Relaxed structures from a DFT study of interstitial H in amorphous In-Ga oxide (In:Ga = 1:2)

They can include metastable forms and reference structures, such as a clean host or a free molecule. Learned potentials proposed many of the starting structures, and made any amorphous part.

A periodic cell (Ga48HIn24O108, charge -1), relaxed in r2SCAN:
181
Lattice="13.1035 0 0 0 13.1035 0 0 0 13.1035" pbc="T T T"
O 3.362 2.769 0.006
O 3.153 10.019 0.013
O 5.5 1.16 0.111
O 3.086 12.854 0.102
In 9.297 10.254 0.176
Ga 4.555 6.147 0.253
O 0.708 8.268 0.464
O 6.503 6.513 0.763
O 8.555 8.376 0.78
O 0.574 11.175 0.862
O 6.012 9.525 0.986
O 10.749 0.702 1.14
Ga 3.263 1.289 1.098
O 6.016 3.496 1.138
O 8.573 2.809 1.197
O 3.665 7.825 1.234
In 7.788 4.847 1.262
O 9.729 5.927 1.316
Ga 11.677 5.34 1.459
Ga 4.25 9.597 1.491
O 11.017 9.902 1.542
In 6.904 1.591 1.618
Ga 0.374 3.107 1.623
O 11.557 3.409 1.703
O 9.004 11.629 1.684
Ga 6.817 8.036 1.839
O 4.249 5.376 1.943
O 1.654 1.868 2.049
Ga 10.149 2.297 1.976
O 0.389 4.82 2.28
O 11.968 7.001 2.309
Ga 0.542 7.839 2.285
In 10.046 7.906 2.325
In 10.972 11.934 2.335
O 6.786 12.882 2.597
O 4.075 0.918 2.664
Ga 5.229 3.967 2.787
In 1.302 11.132 2.836
O 3.311 10.254 2.9
Ga 3.715 6.857 3
O 5.389 7.92 3.133
O 1.819 6.833 3.151
O 6.971 4.878 3.343
O 8.029 7.729 3.272
O 0.3 9.365 3.304
Ga 8.067 11.792 3.251
O 12.657 12.421 3.315
Ga 2.761 1.688 3.746
O 9.547 2.227 3.717
O 6.412 2.369 3.681
O 3.724 3.35 3.737
Ga 0.653 5.538 4.019
O 1.997 12.684 4.028
In 5.526 0.408 4.147
O 10.209 8.819 4.229
O 9.712 12.235 4.168
O 7.463 10.372 4.261
In 6.389 6.61 4.457
H 3.426 8.142 4.537
O 4.424 5.928 4.58
Ga 3.988 9.618 4.628
In 7.999 3.438 4.707
Ga 0.279 0.226 4.762
O 1.251 1.899 4.767
Ga 8.442 8.859 4.847
O 4.777 11.468 4.848
O 12.465 4.189 4.87
In 12.149 8.986 4.92
O 12.873 6.909 5.022
O 9.731 5.144 5.138
Ga 3.647 4.425 5.239
In 10.072 1.003 5.292
O 1.829 4.74 5.335
O 3.923 1.049 5.413
O 7.075 12.826 5.443
O 12.044 1.153 5.75
O 11.724 10.95 5.715
Ga 0.695 3.296 5.768
O 2.539 10.129 5.838
Ga 6.373 11.019 5.761
Ga 9.953 11.278 5.827
In 2.95 12.223 5.828
O 7.669 7.47 5.895
O 5.543 9.258 5.9
Ga 11.312 4.878 6.104
O 7.24 4.821 6.291
O 8.64 2.143 6.382
Ga 8.695 5.988 6.388
O 8.908 9.924 6.454
O 0.787 12.64 6.486
O 4.657 3.708 6.573
Ga 0.325 7.136 6.791
Ga 4.543 1.898 6.928
O 12.79 8.843 6.92
O 9.478 12.708 6.872
Ga 7.673 0.393 7.111
O 2.111 7.474 7.229
O 5.085 6.522 7.325
O 12.562 5.66 7.438
Ga 5.773 8.293 7.438
Ga 2.601 9.282 7.435
In 12.931 10.944 7.438
O 0.511 2.773 7.508
O 10.724 3.825 7.511
Ga 12.833 1.076 7.552
O 6.744 11.324 7.634
O 6.038 1.178 7.7
O 3.632 12.128 7.741
Ga 6.159 4.994 7.793
O 9.717 6.271 7.828
Ga 3.343 6.332 7.967
Ga 9.63 2.431 8.104
O 2.544 4.709 8.131
O 3.232 1.721 8.25
Ga 8.315 10.176 8.244
O 11.171 1.297 8.393
O 4.192 8.997 8.378
O 7.183 8.709 8.522
O 1.473 10.196 8.575
O 8.422 1.115 8.798
O 0.744 0.087 8.91
Ga 2.645 0.1 8.938
In 0.552 4.463 8.852
O 5.679 3.763 9.036
In 5.121 11.364 9.048
Ga 10.501 4.909 9.072
O 9.793 9.135 9.133
O 11.689 11.323 9.085
O 7.13 5.96 9.151
In 8.734 7.37 9.35
In 3.68 3.396 9.393
O 8.761 11.482 9.504
In 10.294 12.928 9.502
O 9.198 3.627 9.592
In 6.581 1.881 9.674
O 3.653 6.611 9.765
O 12.032 4.037 10.069
O 0.687 6.298 10.132
Ga 11.001 9.983 10.175
Ga 4.15 8.413 10.302
Ga 1.129 9.808 10.305
O 3.514 12.215 10.251
O 10.353 6.259 10.352
O 6.245 12.839 10.397
O 5.248 9.918 10.565
Ga 0.395 0.03 10.738
O 2.123 4.038 10.683
O 4.652 2.109 10.807
O 12.6 9.027 10.756
Ga 2.317 5.936 10.888
O 1.802 1.153 11.048
O 2.395 8.677 10.999
Ga 7.851 12.157 10.966
In 6.548 5.911 11.127
O 11.797 0.396 11.166
In 12.133 6.88 11.244
O 0.975 11.393 11.3
O 9.156 0.26 11.423
Ga 8.814 3.49 11.42
O 7.961 7.645 11.365
O 7.152 2.758 11.509
In 4.522 0.167 11.67
O 5.135 7.531 11.737
Ga 11.986 3.711 11.883
O 10.798 10.712 11.88
Ga 1.937 2.701 11.966
O 5.056 4.817 12.035
In 6.498 9.12 12.036
O 10.399 2.765 12.13
O 7.676 10.804 12.142
O 8.376 5.156 12.219
Ga 10.553 0.89 12.418
Ga 5.317 2.985 12.457
O 10.846 7.914 12.547
O 2.721 6.356 12.58
Ga 9.254 6.938 12.627
O 12.052 5.337 12.729
O 0.309 2.92 12.82
Ga 2.45 8.204 12.9
Ga 2.018 11.44 12.855
In 12.323 9.691 13.012

A periodic cell (Ga48HIn24O108, charge -1), relaxed in HSE06:
181
Lattice="13.1035 0 0 0 13.1035 0 0 0 13.1035" pbc="T T T"
O 3.373 2.733 0.013
O 3.16 10.016 0.016
O 5.57 1.168 0.084
O 3.096 12.857 0.105
In 9.291 10.269 0.178
Ga 4.551 6.15 0.256
O 0.713 8.277 0.478
O 6.516 6.51 0.76
O 8.575 8.392 0.779
O 0.594 11.16 0.863
O 6.011 9.519 0.962
O 10.728 0.704 1.131
Ga 3.204 1.28 1.123
O 6.027 3.503 1.146
O 8.567 2.817 1.212
O 3.665 7.823 1.227
In 7.794 4.848 1.263
O 9.719 5.936 1.327
Ga 11.663 5.348 1.453
Ga 4.253 9.588 1.489
O 11.013 9.922 1.541
In 6.904 1.601 1.629
Ga 0.361 3.123 1.616
O 11.55 3.412 1.696
O 8.999 11.623 1.691
Ga 6.821 8.042 1.818
O 4.258 5.386 1.945
Ga 10.146 2.302 1.973
O 1.634 1.887 2.07
O 0.364 4.827 2.284
O 11.955 7.012 2.294
Ga 0.535 7.83 2.292
In 10.04 7.912 2.326
In 10.961 11.944 2.335
O 6.795 12.902 2.615
O 4.052 0.908 2.671
Ga 5.24 3.982 2.783
In 1.293 11.111 2.838
O 3.315 10.25 2.895
Ga 3.714 6.865 2.998
O 1.818 6.823 3.14
O 5.39 7.923 3.108
O 6.976 4.883 3.349
O 8.024 7.758 3.252
O 0.296 9.355 3.314
Ga 8.064 11.794 3.253
O 12.645 12.411 3.314
O 9.551 2.238 3.717
O 6.419 2.369 3.686
O 3.744 3.355 3.731
Ga 2.779 1.708 3.769
Ga 0.657 5.532 4.018
In 5.523 0.404 4.148
O 1.975 12.634 4.054
O 10.207 8.8 4.228
O 9.707 12.246 4.164
O 7.472 10.387 4.28
In 6.392 6.633 4.426
H 3.414 8.136 4.515
O 4.439 5.937 4.574
Ga 3.984 9.616 4.626
In 7.997 3.443 4.706
Ga 0.279 0.204 4.766
O 1.271 1.871 4.788
Ga 8.444 8.864 4.847
O 12.479 4.179 4.876
In 12.136 8.984 4.913
O 4.771 11.463 4.857
O 12.877 6.905 5.008
O 9.736 5.123 5.148
Ga 3.657 4.436 5.227
In 10.091 1.016 5.274
O 1.837 4.721 5.314
O 3.927 1.036 5.413
O 7.043 12.828 5.473
O 12.051 1.153 5.739
O 11.694 10.93 5.727
Ga 0.706 3.281 5.763
O 2.555 10.118 5.85
Ga 6.358 11.013 5.775
Ga 9.931 11.294 5.829
In 2.95 12.209 5.836
O 7.687 7.447 5.852
O 5.537 9.23 5.877
Ga 11.318 4.857 6.099
O 7.254 4.803 6.323
O 8.658 2.156 6.366
Ga 8.697 5.977 6.382
O 8.903 9.931 6.458
O 0.756 12.623 6.505
O 4.631 3.698 6.559
Ga 0.325 7.129 6.771
O 9.467 12.741 6.841
Ga 4.542 1.901 6.925
O 12.797 8.837 6.892
Ga 7.695 0.489 7.07
O 2.103 7.459 7.229
O 12.562 5.661 7.428
O 5.09 6.517 7.354
Ga 5.746 8.306 7.441
Ga 2.581 9.267 7.44
In 12.908 10.922 7.435
Ga 12.84 1.069 7.548
O 0.507 2.773 7.504
O 10.737 3.822 7.515
O 6.681 11.227 7.645
O 6.041 1.187 7.695
Ga 6.187 5.013 7.826
O 9.7 6.266 7.831
O 3.607 12.125 7.752
Ga 3.343 6.334 7.98
Ga 9.654 2.434 8.118
O 2.535 4.717 8.153
Ga 8.288 10.158 8.244
O 3.244 1.722 8.257
O 11.173 1.274 8.388
O 4.168 8.97 8.377
O 7.189 8.66 8.498
O 1.442 10.172 8.573
O 8.419 1.147 8.784
In 0.547 4.47 8.84
O 0.753 0.109 8.923
Ga 2.644 0.111 8.945
O 5.666 3.747 9.006
Ga 10.51 4.92 9.063
O 11.675 11.305 9.081
In 5.111 11.39 9.06
O 7.142 5.936 9.205
O 9.762 9.136 9.168
In 3.681 3.396 9.387
In 8.732 7.358 9.358
O 8.741 11.502 9.465
In 10.297 12.914 9.496
O 9.227 3.636 9.593
In 6.577 1.889 9.669
O 3.637 6.617 9.774
O 12.046 4.04 10.065
O 0.68 6.282 10.153
Ga 11 9.969 10.184
O 10.372 6.27 10.332
Ga 4.142 8.411 10.303
Ga 1.123 9.811 10.312
O 3.538 12.256 10.258
O 6.246 12.852 10.399
O 5.248 9.912 10.539
Ga 0.401 0.034 10.745
O 2.15 4.035 10.693
O 4.661 2.127 10.81
O 12.601 9.026 10.764
Ga 2.315 5.928 10.892
Ga 7.851 12.159 10.944
O 2.394 8.69 11.006
O 1.794 1.157 11.073
O 11.8 0.379 11.17
In 6.563 5.929 11.172
In 12.131 6.873 11.245
O 0.998 11.4 11.298
O 9.173 0.241 11.401
Ga 8.824 3.509 11.408
O 7.964 7.652 11.377
O 7.163 2.786 11.479
In 4.529 0.202 11.684
O 5.144 7.541 11.73
Ga 11.989 3.714 11.877
O 10.798 10.685 11.891
Ga 1.95 2.707 11.972
In 6.493 9.135 12.013
O 10.403 2.765 12.118
O 5.076 4.823 12.055
O 7.689 10.798 12.115
O 8.395 5.166 12.228
Ga 10.552 0.893 12.405
Ga 5.339 2.986 12.46
O 10.86 7.9 12.549
O 2.728 6.365 12.575
Ga 9.256 6.953 12.641
O 12.036 5.334 12.726
O 0.32 2.944 12.818
Ga 2.447 8.208 12.902
Ga 2.033 11.438 12.857
In 12.316 9.678 13.028

A periodic cell (Ga48HIn24O108, charge -1), relaxed in r2SCAN:
181
Lattice="13.1035 0 0 0 13.1035 0 0 0 13.1035" pbc="T T T"
O 3.319 2.89 0
In 9.225 10.221 0.072
O 5.36 1.282 0.187
O 3.148 10.049 0.168
Ga 4.564 6.072 0.322
O 0.727 8.252 0.438
O 8.646 8.313 0.704
O 6.428 6.512 0.811
O 0.526 11.165 0.857
O 10.762 0.642 1.126
Ga 3.342 1.373 1.08
O 6.067 3.584 1.141
O 5.891 9.573 1.121
O 8.619 2.8 1.191
O 3.631 7.74 1.245
In 7.853 4.893 1.328
Ga 6.972 8.128 1.495
O 11.019 9.882 1.478
In 6.918 1.639 1.556
Ga 0.416 3.09 1.645
Ga 11.652 5.264 1.559
O 9.777 5.779 1.648
O 9.023 11.559 1.642
O 11.614 3.323 1.732
Ga 4.166 9.434 1.765
Ga 10.179 2.241 1.976
O 4.241 5.332 2.012
O 1.724 1.925 2.106
In 10.135 7.866 2.16
O 0.397 4.801 2.334
O 12.024 6.968 2.324
Ga 0.523 7.871 2.271
In 10.993 11.886 2.31
O 6.834 12.923 2.528
O 4.131 0.945 2.645
Ga 5.298 3.916 2.837
In 1.217 11.138 2.856
Ga 3.555 6.752 3.001
O 3.151 10.223 3.03
O 7.658 7.845 3.192
Ga 8.101 11.823 3.189
O 1.747 6.9 3.267
O 0.201 9.365 3.309
O 6.932 4.934 3.406
O 12.634 12.445 3.364
O 4.783 8.229 3.458
O 9.62 2.221 3.738
O 6.488 2.401 3.654
Ga 2.774 1.632 3.756
O 3.778 3.329 3.788
O 2.054 12.741 3.908
In 5.601 0.447 4.102
Ga 0.582 5.515 4.061
O 10.109 8.662 4.116
O 9.726 12.267 4.138
O 7.491 10.427 4.211
In 6.263 6.74 4.358
O 4.324 6.024 4.625
Ga 4.235 9.641 4.585
In 8.072 3.473 4.721
Ga 0.354 0.157 4.835
Ga 8.372 8.844 4.76
O 4.91 11.462 4.759
O 1.301 1.846 4.888
O 12.462 4.123 4.948
In 12.03 8.904 4.903
O 12.768 6.832 5.078
Ga 3.649 4.445 5.241
O 9.748 5.111 5.185
In 10.148 1.006 5.314
O 1.827 4.744 5.341
O 3.978 0.99 5.358
O 7.136 12.878 5.423
O 2.785 9.874 5.734
O 11.632 10.852 5.686
In 3.028 12.079 5.658
Ga 0.746 3.288 5.818
O 7.67 7.408 5.807
Ga 6.489 11.063 5.751
Ga 9.899 11.293 5.796
O 12.116 0.967 5.944
O 5.67 9.247 5.869
Ga 11.33 4.891 6.166
O 0.979 12.215 6.259
O 8.707 2.15 6.386
O 7.302 4.719 6.364
Ga 8.677 5.959 6.407
O 8.83 9.936 6.382
O 4.68 3.726 6.559
Ga 4.563 1.894 6.841
Ga 0.331 7.132 6.81
O 12.794 8.828 6.873
O 9.511 12.716 6.889
Ga 7.699 0.449 7.103
O 2.118 7.447 7.237
O 5.091 6.505 7.27
Ga 5.791 8.262 7.407
Ga 2.647 9.253 7.421
In 12.918 10.909 7.382
O 12.563 5.687 7.511
O 0.496 2.856 7.581
O 10.729 3.851 7.585
O 6.778 11.369 7.612
O 3.643 12.052 7.602
O 6.045 1.219 7.654
Ga 12.708 1.259 7.721
Ga 6.116 4.93 7.757
O 9.717 6.269 7.859
Ga 3.378 6.335 7.982
O 3.191 1.715 8.088
Ga 9.57 2.501 8.159
O 2.564 4.723 8.15
Ga 8.316 10.193 8.208
O 4.245 8.976 8.345
O 7.185 8.729 8.464
O 1.493 10.149 8.54
O 11.1 1.409 8.556
O 0.677 0.038 8.729
Ga 2.609 0.074 8.711
O 8.396 1.157 8.8
In 0.579 4.531 8.922
O 9.816 9.121 9.034
O 11.711 11.301 9.047
In 5.122 11.452 9
O 5.616 3.763 9.067
Ga 10.498 4.949 9.145
O 7.1 5.936 9.072
In 8.666 7.407 9.274
In 3.616 3.29 9.361
O 8.793 11.463 9.485
In 10.309 12.895 9.493
In 6.545 1.895 9.67
O 9.188 3.682 9.672
O 3.731 6.671 9.764
O 12.043 4.142 10.142
Ga 11.022 9.94 10.102
O 3.473 12.361 10.099
O 0.781 6.355 10.177
Ga 4.239 8.498 10.26
Ga 1.18 9.815 10.291
O 6.292 12.899 10.279
O 10.386 6.337 10.447
O 5.225 10.032 10.549
Ga 0.448 0.017 10.641
O 1.66 1.362 10.74
O 2.148 4.071 10.684
O 4.614 2.09 10.826
O 12.642 9.024 10.757
Ga 2.435 5.931 10.872
Ga 7.862 12.177 10.911
O 2.489 8.749 11.026
In 6.606 5.847 11.064
O 11.844 0.283 11.154
In 12.264 6.845 11.342
O 7.973 7.514 11.256
O 1.042 11.411 11.274
O 9.186 0.263 11.392
O 7.127 2.764 11.531
Ga 8.826 3.417 11.499
In 4.502 0.123 11.685
O 5.267 7.603 11.654
H 6.053 8.154 11.805
O 10.756 10.625 11.811
Ga 1.934 2.679 11.937
Ga 11.999 3.685 11.936
O 5.083 4.863 12.029
O 10.44 2.696 12.132
O 7.605 10.859 12.119
Ga 9.397 6.84 12.204
O 8.474 5.11 12.3
Ga 10.61 0.822 12.398
Ga 5.271 3.027 12.452
In 5.528 10.859 12.539
O 2.82 6.386 12.553
O 10.919 7.817 12.642
O 0.334 2.897 12.84
O 12.015 5.294 12.808
Ga 2.48 8.228 12.89
Ga 2.005 11.489 12.908
In 12.327 9.702 12.962
O 2.752 0.023 13.064

A periodic cell (Ga48HIn24O108, charge -1), relaxed in HSE06:
181
Lattice="13.1035 0 0 0 13.1035 0 0 0 13.1035" pbc="T T T"
O 3.326 2.882 0.008
In 9.225 10.243 0.07
O 5.375 1.3 0.208
O 3.148 10.047 0.164
Ga 4.57 6.072 0.332
O 0.729 8.262 0.438
O 8.646 8.368 0.736
O 6.437 6.525 0.807
O 0.55 11.162 0.853
O 10.748 0.642 1.12
Ga 3.344 1.373 1.09
O 5.876 9.58 1.104
O 8.613 2.803 1.208
O 6.08 3.599 1.153
O 3.635 7.743 1.237
In 7.856 4.903 1.332
Ga 6.971 8.147 1.488
O 11.033 9.913 1.467
In 6.915 1.657 1.58
Ga 0.413 3.096 1.643
Ga 11.64 5.262 1.557
O 9.023 11.557 1.65
O 11.61 3.32 1.728
O 9.769 5.787 1.658
Ga 4.158 9.438 1.757
Ga 10.176 2.243 1.978
O 4.253 5.344 2.018
O 1.724 1.938 2.111
In 10.152 7.881 2.124
O 0.373 4.799 2.34
O 12.021 6.974 2.3
Ga 0.522 7.866 2.268
In 10.983 11.9 2.312
O 6.847 12.949 2.553
O 4.118 0.929 2.658
Ga 5.311 3.931 2.843
In 1.212 11.13 2.854
Ga 3.557 6.761 2.999
O 3.146 10.229 3.021
O 1.748 6.886 3.245
O 7.611 7.873 3.197
Ga 8.1 11.827 3.191
O 0.204 9.357 3.309
O 6.939 4.941 3.415
O 12.628 12.431 3.363
O 4.758 8.235 3.455
O 9.627 2.229 3.743
O 6.492 2.408 3.666
Ga 2.772 1.631 3.761
O 3.793 3.326 3.78
O 2.039 12.72 3.925
In 5.594 0.451 4.111
Ga 0.586 5.51 4.058
O 10.104 8.652 4.087
O 9.722 12.28 4.133
O 7.506 10.446 4.236
In 6.259 6.753 4.353
O 4.336 6.023 4.616
Ga 4.221 9.646 4.581
In 8.073 3.48 4.725
Ga 0.35 0.142 4.839
Ga 8.373 8.842 4.752
O 4.896 11.459 4.773
O 1.302 1.832 4.892
In 12.015 8.902 4.882
O 12.471 4.122 4.958
O 12.78 6.837 5.054
Ga 3.657 4.446 5.226
O 9.751 5.091 5.209
In 10.156 1.013 5.306
O 1.835 4.728 5.322
O 3.975 0.987 5.364
O 7.102 12.881 5.448
O 2.786 9.879 5.742
O 11.605 10.834 5.685
In 3.016 12.077 5.672
Ga 0.754 3.279 5.813
O 7.69 7.39 5.781
Ga 6.47 11.06 5.761
Ga 9.879 11.3 5.791
O 12.116 0.969 5.94
O 5.662 9.222 5.85
Ga 11.332 4.865 6.175
O 0.958 12.2 6.268
O 8.721 2.163 6.376
O 7.307 4.71 6.384
Ga 8.677 5.951 6.413
O 8.839 9.928 6.387
O 4.665 3.727 6.551
Ga 4.559 1.904 6.844
Ga 0.326 7.128 6.784
O 12.784 8.818 6.84
O 9.495 12.738 6.856
Ga 7.711 0.519 7.074
O 2.108 7.436 7.229
O 5.088 6.499 7.292
Ga 5.768 8.27 7.406
Ga 2.629 9.24 7.417
In 12.9 10.881 7.364
O 12.563 5.688 7.498
O 6.043 1.228 7.648
O 0.487 2.861 7.574
O 10.739 3.842 7.6
O 6.729 11.291 7.619
O 3.621 12.057 7.613
Ga 12.71 1.261 7.718
Ga 6.12 4.934 7.773
O 9.7 6.252 7.879
Ga 3.371 6.337 7.989
O 3.196 1.726 8.099
Ga 9.584 2.497 8.175
O 2.555 4.728 8.176
Ga 8.296 10.175 8.202
O 4.221 8.954 8.338
O 7.186 8.691 8.445
O 1.463 10.118 8.534
O 11.098 1.381 8.55
O 0.684 0.063 8.74
Ga 2.61 0.092 8.72
O 8.385 1.183 8.788
In 0.574 4.539 8.915
O 5.601 3.741 9.046
O 11.708 11.275 9.036
In 5.112 11.479 9.007
O 7.099 5.909 9.11
O 9.79 9.111 9.066
Ga 10.505 4.946 9.152
In 8.652 7.395 9.275
In 3.616 3.288 9.373
O 8.791 11.476 9.445
In 10.331 12.873 9.498
In 6.537 1.895 9.666
O 9.211 3.679 9.683
O 3.708 6.679 9.767
O 12.056 4.131 10.137
Ga 11.022 9.922 10.104
O 3.493 12.402 10.103
O 0.771 6.337 10.206
Ga 4.229 8.502 10.253
Ga 1.177 9.817 10.293
O 6.303 12.909 10.263
O 10.414 6.332 10.453
O 5.212 10.039 10.528
Ga 0.457 0.022 10.647
O 2.168 4.069 10.695
O 1.654 1.368 10.766
O 4.623 2.091 10.839
O 12.645 9.025 10.773
Ga 2.434 5.926 10.876
Ga 7.869 12.178 10.88
O 2.486 8.757 11.028
In 6.617 5.862 11.094
O 11.852 0.266 11.161
O 8.001 7.496 11.264
O 1.061 11.417 11.269
O 9.21 0.24 11.371
In 12.275 6.851 11.365
O 7.135 2.759 11.518
Ga 8.828 3.411 11.497
O 5.293 7.614 11.614
In 4.524 0.124 11.707
H 6.068 8.174 11.755
O 10.758 10.602 11.812
Ga 1.943 2.687 11.948
Ga 12.001 3.686 11.932
O 5.107 4.867 12.047
O 10.445 2.69 12.127
O 7.618 10.867 12.096
Ga 9.434 6.799 12.168
O 8.489 5.099 12.307
Ga 10.614 0.821 12.39
Ga 5.281 3.026 12.455
O 2.839 6.396 12.546
In 5.544 10.862 12.518
O 10.915 7.801 12.657
O 0.341 2.92 12.842
O 11.995 5.29 12.806
Ga 2.482 8.232 12.888
Ga 2.024 11.492 12.904
In 12.335 9.717 12.969
O 2.769 0.021 13.075
